Relaxed point defects in BaZnO2 (P3121)

Each is one defect in a periodic cell, named by the atoms that it adds and removes. Nearby atoms may have rearranged, and its site needn't be the most stable one. Unless it was free, the lattice is the bulk crystal's, which may come from another functional.

One interstitial O atom (Ba3O7Zn3), relaxed in r2SCAN with the lattice free:
13
Lattice="3.0569 -5.0519 -0.1593 -0.2546 0.0622 6.894 0.2504 -10.1692 -6.9896" pbc="T T T"
O 1.833 -11.521 -3.838
Zn 2.127 -13.099 -2.64
O 0.714 -7.856 -1.567
Ba 2.247 -10.047 -1.461
O 0.637 -2.706 -1.174
O 0.293 -1.506 -0.356
Zn 1.527 -7.104 0.056
O 0.593 -5.601 0.809
Ba 1.884 -3.241 1.122
O 1.488 -8.474 1.461
Zn 2.445 -10.027 2.088
Ba 1.984 -6.698 3.382
O 0.881 -4.333 3.53
